Relaxed crystal structures

Tl2O3 (Ia-3), no spin, relaxed in r2SCAN:
{"group": "Ia-3", "cell": {"a": 10.603}, "sites": [["Tl", "8b", 0.25, 0.25, 0.25], ["Tl", "24d", 0.4671, 0, 0.25], ["O", "48e", 0.3888, 0.1541, 0.3827]]}
